Relaxed crystal structures

MgAs2O6 (P-31m), no spin, relaxed in r2SCAN+U:
{"group": "P-31m", "cell": {"a": 4.772, "c": 4.545}, "sites": [["Mg", "1a", 0, 0, 0], ["As", "2d", "1/3", "2/3", 0.5], ["O", "6k", 0.3631, 0, 0.2774]]}
